Relaxed structures from a DFT study of the aqueous equilibrium [Fe(NH3)3(H2O)3]³⁺ ⇌ [Fe(NH3)3(OH)(H2O)2]²⁺ + H⁺

They can include metastable forms and fragments. Learned potentials proposed many of the starting structures.

A dissolved species (1 Fe, 15 H, 3 N and 3 O atoms, charge +3, sextet), relaxed in B3LYP-D4 in a continuum of water:
22
pbc="F F F"
Fe -0.035 -0.001 0.064
N -0.659 1.056 -1.646
H -0.938 2.011 -1.394
H -1.464 0.613 -2.103
H 0.085 1.131 -2.349
N 1.93 0.731 -0.118
H 2.371 0.441 -0.998
H 1.962 1.756 -0.087
H 2.517 0.382 0.647
N 0.409 -1.712 -1.079
H -0.422 -2.306 -1.175
H 0.723 -1.472 -2.026
H 1.146 -2.282 -0.651
O -0.398 1.602 1.351
O -2.032 -0.551 0.337
O 0.413 -1.146 1.753
H -2.276 -0.916 1.206
H 0.289 1.946 1.948
H 0.234 -2.103 1.782
H -1.226 1.58 1.863
H 0.138 -0.785 2.614
H -2.766 0.025 0.06

A dissolved species (1 Fe, 17 H, 3 N and 4 O atoms, charge +3, sextet), relaxed in B3LYP-D4 in a continuum of water:
25
pbc="F F F"
Fe -0.019 -0.015 0.018
N 1.127 0.505 -1.674
H 1.038 1.502 -1.897
H 0.851 -0.028 -2.504
H 2.121 0.321 -1.504
N -1.272 1.532 0.72
H -1.128 2.393 0.182
H -1.075 1.751 1.703
H -2.262 1.286 0.644
N 1.126 -0.917 1.543
H 0.983 -0.425 2.431
H 0.868 -1.897 1.685
H 2.13 -0.886 1.336
O 0.235 -2.048 -0.824
O -1.643 -1.191 0.954
O -1.56 -0.127 -1.568
O 1.395 1.652 0.813
H 1.144 -2.364 -0.965
H -0.21 -2.137 -1.684
H -1.838 -1.022 1.892
H -1.494 -2.15 0.885
H -1.718 0.674 -2.096
H -2.429 -0.395 -1.225
H 2.347 1.466 0.738
H 1.284 2.523 0.396

A dissolved species (1 Fe, 15 H, 3 N and 3 O atoms, charge +3, sextet), relaxed in B3LYP-D4 in a continuum of water:
22
pbc="F F F"
Fe 0.083 -0.03 -0.055
N -0.658 0.986 1.632
H -0.035 0.861 2.437
H -0.74 1.994 1.462
H -1.587 0.65 1.909
N -1.071 -1.751 0.316
H -0.993 -2.406 -0.47
H -0.768 -2.249 1.16
H -2.067 -1.533 0.435
N -1.435 0.786 -1.266
H -1.172 1.723 -1.59
H -1.611 0.212 -2.098
H -2.326 0.874 -0.766
O 1.639 -0.954 0.995
O 0.93 -0.86 -1.775
O 1.359 1.597 -0.371
H 2.101 1.467 -0.987
H 0.93 -0.375 -2.619
H 2.44 -0.421 1.14
H 1.467 -1.432 1.825
H 1.702 2.126 0.37
H 1.811 -1.265 -1.685

A dissolved species (1 Fe, 15 H, 3 N and 3 O atoms, charge +3, sextet), relaxed in B3LYP-D4 in a continuum of water:
22
pbc="F F F"
Fe 0.018 -0.02 0.066
N -1.392 -1.589 0.301
H -2.228 -1.251 0.788
H -1.001 -2.352 0.864
H -1.7 -1.994 -0.589
N -1.229 0.877 -1.387
H -2.216 0.622 -1.277
H -0.941 0.577 -2.325
H -1.177 1.901 -1.366
N 1.486 1.439 -0.423
H 1.638 1.544 -1.432
H 2.391 1.213 0.001
H 1.203 2.357 -0.063
O 1.205 -0.767 1.614
O -0.85 1.146 1.524
O 0.999 -1.29 -1.247
H 1.412 -0.205 2.381
H -0.731 0.911 2.462
H 1.91 -1.098 -1.531
H 2.035 -1.208 1.358
H 0.941 -2.257 -1.146
H -1.774 1.441 1.427

A dissolved species (1 Fe, 15 H, 3 N and 3 O atoms, charge +3, sextet), relaxed in B3LYP-D4 in a continuum of water:
22
pbc="F F F"
Fe -0.044 0.009 0.056
N -0.823 -0.434 -1.85
H -1.618 0.176 -2.066
H -1.154 -1.403 -1.915
H -0.126 -0.303 -2.591
N 1.414 -1.501 -0.112
H 1.717 -1.64 -1.082
H 1.044 -2.397 0.224
H 2.253 -1.29 0.439
N 1.265 1.457 -0.736
H 1.932 1.053 -1.403
H 1.81 1.896 0.014
H 0.763 2.205 -1.227
O -1.481 -1.285 0.841
O -1.395 1.564 0.399
O 0.634 0.293 2.014
H 0.953 -0.451 2.555
H -1.094 2.465 0.614
H -1.616 -1.256 1.805
H 0.079 0.841 2.595
H -2.363 -1.372 0.439
H -2.148 1.375 0.987

A dissolved species (1 Fe, 15 H, 3 N and 3 O atoms, charge +3, sextet), relaxed in B3LYP-D4 in a continuum of water:
22
pbc="F F F"
Fe -0.051 -0.016 -0.049
N 2.006 -0.371 -0.331
H 2.241 -1.367 -0.252
H 2.3 -0.06 -1.263
H 2.582 0.131 0.354
N 0.327 1.911 0.713
H 0.879 1.884 1.577
H -0.552 2.394 0.928
H 0.842 2.495 0.045
N -0.013 -0.871 1.876
H -0.243 -1.869 1.83
H -0.69 -0.429 2.506
H 0.909 -0.789 2.317
O -2.12 0.146 0.19
O -0.39 -1.849 -0.992
O -0.295 0.883 -1.919
H -2.639 -0.5 0.7
H -2.641 0.36 -0.603
H 0.197 -2.177 -1.696
H -1.302 -2.026 -1.285
H -0.683 0.342 -2.63
H -0.665 1.778 -2.015

A dissolved species (1 Fe, 15 H, 3 N and 3 O atoms, charge +3, sextet), relaxed in B3LYP-D4 in a continuum of water:
22
pbc="F F F"
Fe -0.061 -0.014 0.007
N 0.793 1.672 -0.957
H 0.088 2.389 -1.162
H 1.236 1.416 -1.846
H 1.509 2.118 -0.375
N 1.743 -0.562 0.935
H 1.789 -0.196 1.892
H 1.842 -1.581 0.993
H 2.564 -0.206 0.433
N -1.132 -1.535 1.032
H -0.711 -1.741 1.943
H -1.15 -2.41 0.498
H -2.105 -1.264 1.21
O -1.859 0.386 -0.982
O 0.435 -1.282 -1.551
O -0.575 1.235 1.593
H -1.868 0.901 -1.809
H -2.52 -0.32 -1.096
H -0.075 -1.185 -2.375
H 1.364 -1.422 -1.81
H -1.4 1.742 1.491
H 0.092 1.856 1.936

A dissolved species (1 Fe, 15 H, 3 N and 3 O atoms, charge +3, sextet), relaxed in B3LYP-D4 in a continuum of water:
22
pbc="F F F"
Fe 0.032 0.014 0.04
N 0.889 -0.479 1.918
H 0.794 0.288 2.592
H 0.441 -1.303 2.334
H 1.888 -0.695 1.835
N -1.624 -1.247 0.349
H -1.351 -2.235 0.311
H -2.05 -1.083 1.268
H -2.358 -1.107 -0.354
N -0.543 0.61 -1.914
H -0.825 1.595 -1.94
H 0.221 0.492 -2.588
H -1.335 0.061 -2.265
O -1.062 1.55 0.902
O 1.079 -1.593 -0.764
O 1.642 1.304 -0.193
H -0.671 2.44 0.849
H -2.011 1.651 0.702
H 0.659 -2.138 -1.454
H 1.983 -1.402 -1.074
H 2.364 1.455 0.44
H 1.837 1.824 -0.991

A dissolved species (1 Fe, 15 H, 3 N and 3 O atoms, charge +3, doublet), relaxed in B3LYP-D4 in a continuum of water:
22
pbc="F F F"
Fe 0 0.016 -0.07
N -1.357 -1.133 0.755
H -2.298 -0.761 0.592
H -1.24 -1.219 1.771
H -1.324 -2.082 0.368
N 1.453 -0.905 0.868
H 2.322 -0.36 0.831
H 1.64 -1.82 0.445
H 1.245 -1.068 1.86
N -0.161 1.361 1.347
H -1.049 1.871 1.279
H -0.123 0.953 2.288
H 0.599 2.047 1.287
O 1.375 1.182 -0.911
O -1.472 0.95 -1.024
O 0.17 -1.345 -1.509
H 1.058 1.985 -1.361
H 2.011 0.763 -1.518
H -1.882 0.474 -1.767
H -1.296 1.852 -1.344
H -0.604 -1.498 -2.08
H 0.936 -1.264 -2.104

A dissolved species (1 Fe, 15 H, 3 N and 3 O atoms, charge +3, doublet), relaxed in B3LYP-D4 in a continuum of water:
22
pbc="F F F"
Fe -0.084 0.099 -0.046
N 1.525 -0.423 0.965
H 1.674 -1.438 0.993
H 2.371 -0.009 0.559
H 1.471 -0.105 1.939
N -1.081 -1.327 0.865
H -0.58 -2.22 0.92
H -1.962 -1.504 0.371
H -1.326 -1.056 1.824
N 0.476 -1.11 -1.489
H 0.769 -2.039 -1.166
H -0.299 -1.249 -2.147
H 1.256 -0.716 -2.026
O 0.845 1.561 -1.012
O -1.704 0.574 -1.071
O -0.718 1.342 1.363
H 1.8 1.507 -1.192
H -0.471 1.203 2.294
H -1.555 1.14 -1.849
H -2.417 0.994 -0.556
H 0.667 2.477 -0.737
H -0.657 2.298 1.197

A dissolved species (1 Fe, 15 H, 3 N and 3 O atoms, charge +3, doublet), relaxed in B3LYP-D4 in a continuum of water:
22
pbc="F F F"
Fe 0.115 -0.074 -0.005
N 0.348 1.55 1.074
H -0.526 1.94 1.441
H 0.95 1.346 1.88
H 0.81 2.291 0.536
N -1.363 0.816 -0.955
H -2.026 1.281 -0.325
H -1.903 0.146 -1.514
H -1.015 1.534 -1.6
N -1.195 -0.82 1.255
H -1.757 -1.557 0.815
H -0.711 -1.25 2.052
H -1.849 -0.128 1.636
O 1.501 0.635 -1.23
O -0.05 -1.748 -1.053
O 1.578 -0.947 0.997
H 1.936 0.015 -1.841
H 0.627 -1.936 -1.725
H 2.474 -0.621 0.801
H 1.615 -1.918 0.929
H 1.347 1.455 -1.729
H -0.905 -2.01 -1.437

A dissolved species (1 Fe, 15 H, 3 N and 3 O atoms, charge +3, doublet), relaxed in B3LYP-D4 in a continuum of water:
22
pbc="F F F"
Fe 0.094 -0.088 -0.086
N 0.353 1.437 1.134
H -0.526 1.799 1.52
H 0.943 1.186 1.934
H 0.811 2.223 0.66
N -1.355 0.92 -0.952
H -1.999 1.373 -0.295
H -1.921 0.304 -1.547
H -0.976 1.653 -1.561
N -1.143 -0.861 1.229
H -0.627 -1.219 2.04
H -1.849 -0.205 1.58
H -1.647 -1.657 0.822
O 1.335 0.633 -1.446
O -0.076 -1.626 -1.322
O 1.526 -1.177 0.746
H 1.575 1.575 -1.465
H -0.553 -1.528 -2.164
H 1.938 -0.904 1.584
H 2.249 -1.468 0.162
H 2.153 0.13 -1.604
H -0.304 -2.503 -0.967

A dissolved species (1 Fe, 15 H, 3 N and 3 O atoms, charge +3, doublet), relaxed in B3LYP-D4 in a continuum of water:
22
pbc="F F F"
Fe -0.048 -0.049 0.025
N 1.644 0.313 0.945
H 2.214 -0.537 1.011
H 2.211 1.019 0.462
H 1.483 0.657 1.897
N 0.846 -0.185 -1.713
H 1.369 -1.064 -1.792
H 0.165 -0.157 -2.479
H 1.515 0.576 -1.876
N -0.404 1.861 -0.226
H -1.159 2.012 -0.904
H -0.686 2.3 0.657
H 0.414 2.377 -0.57
O -1.761 -0.419 -0.912
O 0.311 -1.987 0.288
O -0.965 0.094 1.785
H -0.779 -0.597 2.445
H -2.585 -0.134 -0.479
H -0.147 -2.613 -0.3
H 0.21 -2.334 1.191
H -1.915 -1.329 -1.219
H -1.933 0.198 1.766

A dissolved species (1 Fe, 15 H, 3 N and 3 O atoms, charge +3, doublet), relaxed in B3LYP-D4 in a continuum of water:
22
pbc="F F F"
Fe 0.113 0.048 0.049
N -1.472 1.056 0.627
H -1.513 1.98 0.183
H -1.437 1.211 1.64
H -2.36 0.585 0.422
N -0.664 -0.083 -1.754
H -0.536 0.794 -2.272
H -1.67 -0.285 -1.753
H -0.21 -0.825 -2.298
N -0.732 -1.666 0.511
H -0.814 -1.747 1.531
H -1.675 -1.786 0.125
H -0.171 -2.463 0.194
O 1.004 1.786 -0.303
O 1.755 -0.848 -0.589
O 0.852 0.157 1.88
H 0.596 2.425 -0.913
H 1.237 1.018 2.122
H 2.529 -0.826 0
H 1.942 1.726 -0.558
H 1.502 -0.52 2.137
H 1.726 -1.737 -0.982

A dissolved species (1 Fe, 15 H, 3 N and 3 O atoms, charge +3, doublet), relaxed in B3LYP-D4 in a continuum of water:
22
pbc="F F F"
Fe 0.082 0.073 0.089
N 0.887 -1.656 -0.375
H 0.219 -2.344 -0.74
H 1.626 -1.547 -1.077
H 1.324 -2.071 0.456
N -1.407 -0.792 1.037
H -2.211 -0.162 1.128
H -1.745 -1.65 0.588
H -1.115 -1.044 1.988
N -0.959 -0.011 -1.58
H -0.349 0.008 -2.406
H -1.594 0.791 -1.657
H -1.537 -0.855 -1.658
O 1.128 0.11 1.764
O -0.693 1.814 0.634
O 1.618 0.953 -0.798
H 2.085 0.256 1.657
H 0.825 0.745 2.437
H -1.589 2.062 0.348
H -0.141 2.61 0.542
H 1.782 0.81 -1.746
H 1.762 1.9 -0.631

A dissolved species (1 Fe, 15 H, 3 N and 3 O atoms, charge +3, doublet), relaxed in B3LYP-D4 in a continuum of water:
22
pbc="F F F"
Fe -0.118 -0.07 -0.01
N 1.545 0.321 0.97
H 2.163 0.971 0.472
H 1.351 0.739 1.886
H 2.087 -0.534 1.138
N 0.927 -0.18 -1.67
H 0.295 -0.199 -2.479
H 1.574 0.603 -1.811
H 1.481 -1.042 -1.705
N -0.396 1.862 -0.22
H 0.441 2.378 -0.512
H -1.119 2.035 -0.927
H -0.725 2.287 0.654
O -1.773 -0.42 -1.029
O 0.092 -2.033 0.164
O -1.245 0.014 1.618
H -0.962 0.532 2.391
H -2.603 -0.191 -0.575
H -0.486 -2.499 0.793
H 0.975 -2.432 0.25
H -1.88 -1.33 -1.359
H -1.625 -0.813 1.96

A dissolved species with 12 outer waters (1 Fe, 39 H, 3 N and 15 O atoms, charge +3, sextet), relaxed in B3LYP-D4 in a continuum of water:
58
pbc="F F F"
Fe -0.891 -0.564 -0.256
N -1.638 0.744 1.265
H -1.326 0.456 2.196
H -1.311 1.704 1.123
H -2.662 0.773 1.284
N -2.175 -2.092 0.477
H -1.869 -3.008 0.139
H -2.185 -2.139 1.5
H -3.145 -1.95 0.158
N -2.394 0.223 -1.556
H -2.525 1.225 -1.384
H -2.121 0.13 -2.539
H -3.303 -0.243 -1.425
O 0.573 -1.347 0.957
O -0.3 -1.728 -1.853
O 0.399 0.922 -0.811
H 1.048 0.696 -1.544
H -0.348 -1.236 -2.721
H 1.537 -1.249 0.701
H 0.463 -2.273 1.326
H 0.929 1.377 -0.077
H 0.639 -2.067 -1.811
O 2.284 -2.338 -1.93
H 2.68 -3.154 -2.271
H 2.74 -2.122 -1.081
O 2.232 0.383 -2.645
H 2.94 0.776 -2.089
H 2.36 -0.587 -2.562
O 1.721 2.167 1.059
H 1.584 1.622 1.878
H 1.169 2.983 1.16
O 3.158 -1.202 0.355
H 3.737 -1.525 1.061
H 3.501 -0.31 0.091
O 0.224 -3.767 1.951
H 0.43 -4.467 1.311
H 0.804 -3.946 2.708
O 1.281 0.451 3.116
H 0.504 0.737 3.65
H 0.942 -0.248 2.524
O 3.788 1.298 -0.505
H 3.155 1.787 0.074
H 4.654 1.713 -0.377
O 0.042 4.321 1.046
H -0.588 4.372 1.78
H -0.486 4.014 0.269
O -4.796 -1.38 -0.759
H -5.517 -0.995 -0.236
H -5.232 -2.011 -1.353
O -1.2 3.225 -1.164
H -0.597 2.454 -1.223
H -1.06 3.724 -1.982
O -0.319 -0.106 -3.97
H -0.267 -0.458 -4.872
H 0.556 0.289 -3.796
O -0.884 1.33 4.616
H -1.51 0.635 4.873
H -1.425 1.98 4.142

A dissolved species (1 Fe, 14 H, 3 N and 3 O atoms, charge +2, sextet), relaxed in B3LYP-D4 in a continuum of water:
21
pbc="F F F"
Fe -0.124 0.145 0.302
N 1.959 -0.225 0.696
H 2.389 -0.865 0.022
H 2.496 0.647 0.665
H 2.096 -0.628 1.627
N -0.476 -1.968 0.335
H 0.222 -2.469 0.893
H -0.465 -2.381 -0.602
H -1.391 -2.18 0.746
N -2.078 0.383 -0.557
H -2.251 -0.223 -1.364
H -2.224 1.348 -0.868
H -2.806 0.179 0.135
O 0.595 -0.006 -1.8
O 0.292 2.203 -0.159
O -0.629 0.526 2.035
H -0.01 0.922 2.669
H 0.442 2.778 0.61
H 0.015 0.305 -2.514
H 1.02 2.38 -0.778
H 0.928 -0.87 -2.093

A dissolved species (1 Fe, 12 H, 3 N and 2 O atoms, charge +2, sextet), relaxed in B3LYP-D4 in a continuum of water:
18
pbc="F F F"
Fe 0.271 -0.242 0.075
N -1.337 -1.437 -0.559
H -2.227 -0.929 -0.505
H -1.23 -1.75 -1.53
H -1.433 -2.277 0.021
N 0.392 1.661 0.959
H 0.704 1.603 1.934
H 1.045 2.28 0.467
H -0.522 2.128 0.963
N 0.206 0.728 -1.818
H -0.661 1.258 -1.956
H 0.984 1.385 -1.931
H 0.272 0.051 -2.585
O -0.231 -0.998 2.005
O 1.88 -1.077 -0.005
H 0.414 -0.824 2.712
H -1.101 -0.772 2.376
H 2.574 -0.789 -0.622

A dissolved species (1 Fe, 14 H, 3 N and 3 O atoms, charge +2, sextet), relaxed in B3LYP-D4 in a continuum of water:
21
pbc="F F F"
Fe -0.017 -0.348 0.083
N -1.69 0.433 1.193
H -2.527 -0.144 1.068
H -1.938 1.389 0.925
H -1.483 0.445 2.196
N -1.058 0.159 -1.721
H -1.063 1.166 -1.909
H -2.036 -0.142 -1.672
H -0.649 -0.299 -2.54
N 1.774 -0.667 -1.057
H 2.591 -0.743 -0.445
H 1.965 0.094 -1.716
H 1.723 -1.533 -1.6
O 1.11 -0.414 1.911
O -0.5 -2.127 0.185
O 0.767 1.732 0.18
H 1.348 -1.306 2.213
H -1.41 -2.393 0.392
H 0.536 2.278 0.949
H 1.924 0.115 1.96
H 0.635 2.304 -0.594

A dissolved species (1 Fe, 14 H, 3 N and 3 O atoms, charge +2, sextet), relaxed in B3LYP-D4 in a continuum of water:
21
pbc="F F F"
Fe -0.294 0.178 -0.169
N -0.459 0.423 1.966
H 0.202 -0.152 2.496
H -0.297 1.397 2.239
H -1.398 0.175 2.289
N -0.559 -1.926 0.13
H 0.259 -2.362 0.566
H -1.362 -2.114 0.738
H -0.732 -2.42 -0.75
N 0.359 -0.171 -2.184
H -0.435 -0.368 -2.8
H 0.835 0.654 -2.56
H 1.01 -0.957 -2.271
O 0.349 2.214 -0.368
O -2.041 0.61 -0.58
O 1.883 -0.079 0.229
H 1.211 2.462 0.007
H -0.283 2.889 -0.069
H -2.77 0.359 0.01
H 2.286 -0.923 -0.033
H 2.235 0.112 1.114

A dissolved species (1 Fe, 14 H, 3 N and 3 O atoms, charge +2, sextet), relaxed in B3LYP-D4 in a continuum of water:
21
pbc="F F F"
Fe 0.277 0.063 0.193
N 0.398 -2.069 0.248
H 1.314 -2.409 -0.059
H 0.246 -2.436 1.192
H -0.303 -2.502 -0.361
N -1.346 -0.05 1.608
H -2.124 -0.646 1.31
H -1.734 0.879 1.797
H -1.01 -0.419 2.502
N 1.486 0.05 -1.588
H 2.433 -0.275 -1.375
H 1.122 -0.548 -2.336
H 1.574 0.994 -1.974
O -0.069 2.17 -0.085
O 1.633 0.383 1.401
O -1.36 -0.087 -1.298
H -0.947 2.42 -0.417
H 0.1 2.739 0.685
H 1.847 1.276 1.713
H -2.274 0.079 -1.017
H -1.263 0.388 -2.14

A dissolved species (1 Fe, 12 H, 3 N and 2 O atoms, charge +2, sextet), relaxed in B3LYP-D4 in a continuum of water:
18
pbc="F F F"
Fe -0.062 -0.087 0.335
N 1.887 0.764 0.296
H 1.951 1.574 0.921
H 2.592 0.089 0.609
H 2.165 1.081 -0.638
N 0.656 -1.623 -0.906
H 1.579 -1.964 -0.616
H 0.023 -2.428 -0.915
H 0.746 -1.301 -1.877
N -0.855 1.804 -0.113
H -0.839 1.986 -1.123
H -0.336 2.566 0.336
H -1.831 1.881 0.191
O -2.033 -0.757 -0.155
O -0.118 -0.592 2.076
H -2.233 -1.676 0.095
H -2.333 -0.661 -1.076
H -0.959 -0.655 2.559

A dissolved species (1 Fe, 14 H, 3 N and 3 O atoms, charge +2, sextet), relaxed in B3LYP-D4 in a continuum of water:
21
pbc="F F F"
Fe -0.309 0.03 0.152
N 0.364 2.055 0.277
H 1.173 2.225 -0.328
H 0.641 2.307 1.231
H -0.367 2.716 -0.003
N 1.152 -0.503 1.645
H 1.189 -1.517 1.78
H 0.905 -0.09 2.55
H 2.104 -0.195 1.425
N -1.37 0.536 -1.646
H -1.792 -0.3 -2.062
H -2.134 1.19 -1.453
H -0.778 0.963 -2.364
O 1.34 -0.342 -1.287
O -1.756 0.168 1.288
O -0.683 -2.053 -0.235
H 1.161 -0.98 -1.998
H 2.224 -0.568 -0.955
H -1.935 -0.507 1.962
H -1.214 -2.515 0.435
H 0.084 -2.622 -0.413

A dissolved species (1 Fe, 14 H, 3 N and 3 O atoms, charge +2, sextet), relaxed in B3LYP-D4 in a continuum of water:
21
pbc="F F F"
Fe -0.247 -0.098 0.218
N -1.537 1.188 -0.895
H -1.577 2.118 -0.467
H -2.494 0.822 -0.911
H -1.247 1.317 -1.869
N 1.484 0.58 -0.912
H 1.841 -0.144 -1.542
H 1.266 1.393 -1.496
H 2.27 0.857 -0.315
N -0.584 -1.631 -1.235
H -1.556 -1.952 -1.21
H -0.387 -1.336 -2.195
H 0.007 -2.446 -1.042
O 0.273 1.583 1.493
O -1.528 -0.66 1.431
O 1.234 -1.369 1.179
H -1.329 -0.802 2.37
H -0.146 1.548 2.369
H 2.127 -1.028 1.358
H 1.205 1.808 1.654
H 0.925 -1.75 2.018

A dissolved species (1 Fe, 14 H, 3 N and 3 O atoms, charge +2, doublet), relaxed in B3LYP-D4 in a continuum of water:
21
pbc="F F F"
Fe -0.128 -0.154 0.011
N -1.99 0.338 -0.543
H -2.281 -0.224 -1.347
H -2.664 0.165 0.208
H -2.077 1.322 -0.813
N 1.774 -0.59 0.478
H 2.175 -1.254 -0.191
H 1.846 -1.025 1.403
H 2.388 0.231 0.487
N -0.127 1.155 1.492
H 0.33 0.793 2.334
H 0.365 2.017 1.235
H -1.074 1.429 1.771
O 0.515 1.263 -1.26
O -0.144 -1.452 -1.559
O -0.772 -1.498 1.044
H -0.407 -1.498 1.943
H 0.638 -1.426 -2.136
H 0.471 1.063 -2.21
H -0.202 -2.368 -1.236
H 1.363 1.712 -1.111

A dissolved species (1 Fe, 14 H, 3 N and 3 O atoms, charge +2, doublet), relaxed in B3LYP-D4 in a continuum of water:
21
pbc="F F F"
Fe 0.121 0.051 0.149
N -1.273 1.343 -0.391
H -1.616 1.886 0.408
H -2.085 0.869 -0.798
H -0.948 2.022 -1.085
N -0.728 -0.221 1.943
H -0.721 0.642 2.493
H -0.215 -0.926 2.477
H -1.701 -0.536 1.879
N 0.934 0.222 -1.679
H 0.28 -0.001 -2.437
H 1.735 -0.407 -1.783
H 1.279 1.17 -1.855
O 1.204 1.335 0.832
O 1.502 -1.327 0.737
O -1.014 -1.471 -0.51
H 1.216 2.143 0.294
H 2.347 -0.887 0.935
H 1.713 -2.018 0.087
H -0.752 -2.371 -0.253
H -1.28 -1.516 -1.443

A dissolved species (1 Fe, 14 H, 3 N and 3 O atoms, charge +2, doublet), relaxed in B3LYP-D4 in a continuum of water:
21
pbc="F F F"
Fe 0.156 0.041 0.12
N -1.274 1.309 -0.381
H -1.525 1.914 0.407
H -2.131 0.824 -0.665
H -1.018 1.93 -1.154
N -0.663 -0.249 1.926
H -0.608 0.604 2.488
H -0.161 -0.981 2.436
H -1.649 -0.526 1.89
N 0.934 0.238 -1.718
H 1.147 1.212 -1.951
H 0.307 -0.116 -2.447
H 1.812 -0.284 -1.799
O 1.223 1.348 0.789
O 1.573 -1.309 0.688
O -0.847 -1.547 -0.589
H 1.23 2.148 0.241
H 2.422 -0.861 0.85
H 1.765 -2.011 0.043
H -1.595 -1.43 -1.199
H -1.097 -2.257 0.024

A dissolved species (1 Fe, 14 H, 3 N and 3 O atoms, charge +2, doublet), relaxed in B3LYP-D4 in a continuum of water:
21
pbc="F F F"
Fe -0.024 0.087 0.15
N -0.725 1.332 -1.265
H -0.956 0.872 -2.151
H -1.574 1.8 -0.936
H -0.044 2.067 -1.479
N -1.681 -0.972 -0.073
H -1.719 -1.787 0.546
H -1.801 -1.321 -1.029
H -2.5 -0.398 0.147
N 0.735 -1.176 1.502
H 1.61 -0.811 1.887
H 0.943 -2.093 1.095
H 0.099 -1.333 2.289
O -0.834 1.093 1.429
O 0.856 -1.032 -1.266
O 1.707 1.135 0.345
H 0.506 -1.042 -2.173
H 1.563 2.047 0.65
H -0.217 1.302 2.149
H 2.23 1.216 -0.471
H 1.824 -0.986 -1.344

A dissolved species (1 Fe, 14 H, 3 N and 3 O atoms, charge +2, doublet), relaxed in B3LYP-D4 in a continuum of water:
21
pbc="F F F"
Fe -0.154 0.11 0.05
N 1.539 0.385 1.029
H 2.068 -0.49 1.111
H 1.369 0.719 1.982
H 2.163 1.068 0.589
N -1.064 -0.582 1.694
H -2.012 -0.898 1.471
H -0.572 -1.373 2.12
H -1.148 0.147 2.407
N 0.761 0.699 -1.639
H 1.594 0.147 -1.863
H 0.129 0.625 -2.442
H 1.058 1.678 -1.588
O -0.753 1.787 0.396
O -1.914 -0.241 -0.913
O 0.365 -1.789 -0.346
H -0.052 2.456 0.34
H -2.368 0.602 -1.086
H -1.846 -0.683 -1.777
H -0.328 -2.386 -0.676
H 1.166 -1.982 -0.86

A dissolved species (1 Fe, 14 H, 3 N and 3 O atoms, charge +2, doublet), relaxed in B3LYP-D4 in a continuum of water:
21
pbc="F F F"
Fe 0.008 0.032 -0.192
N -0.347 -1.656 -1.208
H -1.211 -1.574 -1.75
H -0.446 -2.475 -0.602
H 0.408 -1.854 -1.871
N 0.285 1.706 0.882
H -0.405 2.42 0.628
H 0.201 1.559 1.893
H 1.208 2.119 0.717
N 1.582 -0.774 0.688
H 2.152 -0.111 1.219
H 2.204 -1.21 0
H 1.299 -1.511 1.342
O 0.972 0.689 -1.581
O -1.66 0.777 -1.092
O -1.185 -0.7 1.248
H 1.835 1.039 -1.309
H -1.413 1.429 -1.77
H -2.287 1.235 -0.506
H -1.057 -0.445 2.177
H -2.144 -0.694 1.088

A dissolved species (1 Fe, 14 H, 3 N and 3 O atoms, charge +2, doublet), relaxed in B3LYP-D4 in a continuum of water:
21
pbc="F F F"
Fe -0.172 0.068 -0.081
N 0.331 0.293 -2.008
H -0.304 -0.24 -2.609
H 1.283 -0.017 -2.222
H 0.261 1.274 -2.29
N -0.629 -0.257 1.845
H -1.448 -0.866 1.929
H 0.134 -0.712 2.357
H -0.852 0.608 2.346
N 1.342 1.193 0.512
H 1.539 1.94 -0.161
H 2.206 0.651 0.614
H 1.173 1.65 1.413
O 0.898 -1.63 0.003
O -1.303 1.48 -0.198
O -1.686 -1.121 -0.748
H 1.719 -1.679 0.52
H 1.055 -2.133 -0.814
H -1.205 2.108 0.536
H -1.804 -1.955 -0.263
H -2.538 -0.655 -0.682

A dissolved species (1 Fe, 14 H, 3 N and 3 O atoms, charge +2, doublet), relaxed in B3LYP-D4 in a continuum of water:
21
pbc="F F F"
Fe 0.071 0.107 -0.118
N -0.259 -1.603 -1.123
H -1.113 -1.545 -1.685
H -0.353 -2.429 -0.524
H 0.512 -1.785 -1.771
N 0.328 1.791 0.929
H -0.341 2.507 0.634
H 0.19 1.644 1.933
H 1.266 2.185 0.808
N 1.619 -0.786 0.731
H 2.163 -0.155 1.326
H 2.261 -1.144 0.019
H 1.341 -1.58 1.317
O 1.139 0.687 -1.469
O -1.554 1.008 -0.943
O -1.104 -0.539 1.377
H 0.909 1.594 -1.727
H -2.391 0.531 -0.807
H -1.473 1.119 -1.906
H -1.974 -0.116 1.48
H -1.24 -1.49 1.519

A dissolved species with 12 outer waters (1 Fe, 38 H, 3 N and 15 O atoms, charge +2, sextet), relaxed in B3LYP-D4 in a continuum of water:
57
pbc="F F F"
Fe -0.775 -0.344 -0.438
N -2.185 1.014 -1.317
H -2.066 1.977 -0.996
H -3.136 0.729 -1.068
H -2.119 1.013 -2.342
N 0.931 0.279 -1.637
H 1.336 -0.49 -2.175
H 0.688 1.019 -2.306
H 1.68 0.649 -1.048
N -1.245 -1.65 -2.078
H -2.17 -2.069 -1.937
H -1.259 -1.131 -2.964
H -0.567 -2.411 -2.164
O -0.141 1.291 0.775
O -2.096 -1.019 0.762
O 0.587 -1.717 0.374
H -1.756 -1.515 1.535
H -0.755 1.514 1.529
H 1.566 -1.518 0.395
H 0.755 1.163 1.199
H 0.325 -2.005 1.287
O -1.718 1.803 2.88
H -1.839 2.732 3.128
H -2.607 1.473 2.579
O 0.282 0.132 3.969
H -0.451 0.726 3.698
H 1.022 0.383 3.376
O -1.335 0.552 -4.211
H -1.855 0.76 -5.001
H -0.788 1.352 -4.04
O -3.895 0.697 1.748
H -3.289 0.008 1.356
H -4.502 0.208 2.323
O 3.173 -1.124 0.509
H 3.728 -1.81 0.952
H 3.605 -0.916 -0.355
O 4.694 -3.021 1.781
H 4.416 -3.926 1.567
H 4.607 -2.964 2.746
O 0.022 3.586 -0.821
H 0.763 4.133 -0.522
H 0.021 2.801 -0.226
O 4.344 -0.541 -1.908
H 4.23 0.392 -2.149
H 3.917 -1.029 -2.63
O -0.478 -2.171 2.788
H -0.409 -2.947 3.363
H -0.195 -1.382 3.326
O -3.962 -2.442 -0.634
H -3.329 -1.926 -0.073
H -4.683 -1.823 -0.821
O 2.178 0.868 2.012
H 2.66 0.176 1.487
H 2.793 1.609 2.125
O 0.149 2.742 -3.419
H 1.002 3.008 -3.792
H 0.132 3.103 -2.497
